Relaxed structures: Zn0.4375Cd0.5625Se/Cd0.4375Mg0.5625S0.625Se0.0625Te0.3125 on InP(001)

Each layer is strained to the substrate's lattice, and an alloy is one quasirandom cell.

Bulk Cd0.4375Mg0.5625S0.625Se0.0625Te0.3125, strained in its (001) plane (7 Cd, 9 Mg, 10 S, 1 Se and 5 Te atoms), relaxed in r2SCAN+rVV10:
32
Lattice="8.3226 0 0 0 8.3226 0 0 0 12.2009" pbc="T T T"
Cd 4.021 4.019 0.731
Mg 3.984 0.187 0.76
Cd 0.164 4.265 0.845
Mg 0.228 8.157 0.847
Te 6.234 8.313 2.296
S 2.133 0.05 2.374
Te 6.207 4.173 2.427
S 2.134 4.135 2.47
Mg 2.261 6.274 3.712
Mg 2.08 2.078 3.879
Mg 6.052 6.299 4.095
Cd 6.282 2.028 4.185
S 4.04 2.011 5.423
Te 0.089 6.244 5.423
S 4.049 6.324 5.413
S 0.154 2.074 5.473
Cd 4.116 4.168 6.797
Mg 4.114 0.003 6.853
Mg 0.039 0.171 6.98
Mg 0.017 3.988 6.973
S 6.206 0.044 8.19
S 6.239 4.118 8.251
S 2.057 4.168 8.311
S 2.112 8.3 8.273
Mg 1.971 6.242 9.602
Cd 2.197 2.067 9.729
Cd 6.309 6.26 9.683
Cd 6.089 2.062 9.775
Se 0.089 6.279 11.319
Te 4.077 6.289 11.334
Te 0.014 2.025 11.415
S 4.114 2.024 11.375

A superlattice of the two layers (24 Cd, 14 Mg, 15 S, 25 Se, 8 Te and 10 Zn atoms), relaxed in r2SCAN:
96
Lattice="8.3226 0 0 0 8.3226 0 0 0 36.0953" pbc="T T T"
Cd 4.077 0.04 0.653
Zn 0.087 0.154 0.743
Cd 4.077 4.115 0.682
Zn 0.082 4.004 0.754
Se 6.327 0.042 2.037
Se 6.336 4.127 2.079
Se 2 0.121 2.263
Se 1.983 4.028 2.301
Cd 6.313 6.266 3.633
Cd 6.27 2.065 3.724
Cd 2.032 6.251 3.725
Zn 2.052 2.053 3.751
Se 4.051 2.077 5.144
Se 0.109 1.96 5.248
Se 4.196 6.238 5.215
Se 8.303 6.36 5.365
Cd 0.032 4.123 6.743
Zn 0.033 0.036 6.782
Cd 4.114 0.021 6.796
Cd 4.106 4.132 6.791
Se 6.359 0.119 8.198
Se 6.254 4.051 8.302
Se 1.948 8.319 8.327
Se 2.043 4.167 8.43
Zn 2.009 2.057 9.712
Zn 6.316 2.057 9.694
Zn 2.007 6.268 9.726
Cd 6.315 6.275 9.708
Se 4.169 2.046 10.911
Se 4.051 6.26 11.056
Se 8.314 2.076 11.162
Se 0.112 6.244 11.288
Cd 4.142 4.1 12.548
Zn 0.023 0.035 12.579
Cd 4.142 0.048 12.604
Zn 0.021 4.124 12.582
Se 6.346 4.161 14.01
Se 6.361 8.318 14.012
Se 1.962 0.124 14.068
Se 1.977 4.028 14.059
Zn 2.009 2.077 15.535
Cd 2.054 6.232 15.487
Cd 6.321 2.077 15.63
Cd 6.283 6.241 15.638
Se 4.011 2.02 16.948
Se 0.17 2.051 17.132
Se 4.104 6.284 17.13
Se 0.075 6.289 17.212
Mg 3.945 0.055 18.582
Cd 3.99 4.079 18.585
Mg 0.233 0.029 18.693
Cd 0.188 4.153 18.738
Te 6.217 0.017 20.094
S 2.131 0.05 20.229
Te 6.199 4.154 20.25
S 2.147 4.116 20.359
Mg 2.243 6.27 21.551
Mg 2.096 2.056 21.739
Mg 6.07 6.309 21.877
Cd 6.256 2.02 22.015
Te 0.075 6.247 23.246
S 4.068 6.332 23.201
S 4.036 2.012 23.27
S 0.141 2.066 23.292
Cd 4.121 4.189 24.603
Mg 4.116 8.318 24.651
Mg 0.027 0.166 24.798
Mg 0.017 3.987 24.776
S 6.196 0.044 25.987
S 6.243 4.125 26.051
S 2.056 4.174 26.108
S 2.114 8.298 26.061
Mg 1.99 6.248 27.383
Cd 2.196 2.064 27.517
Cd 6.305 6.265 27.479
Cd 6.077 2.065 27.565
Se 0.1 6.31 29.08
Te 4.077 6.303 29.132
Te 0.006 2.026 29.19
S 4.108 2.028 29.173
Cd 4.031 4.029 30.725
Mg 3.978 0.199 30.758
Cd 0.163 4.288 30.778
Mg 0.205 8.168 30.824
S 2.11 0.038 32.345
Te 6.231 8.295 32.297
S 2.11 4.126 32.419
Te 6.239 4.2 32.39
Mg 2.265 6.249 33.653
Mg 2.035 2.076 33.821
Cd 6.332 2.05 34.133
Mg 6.084 6.285 34.109
S 4.035 2.085 35.245
S 4.035 6.234 35.332
Te 0.14 6.241 35.442
S 0.163 2.079 35.485
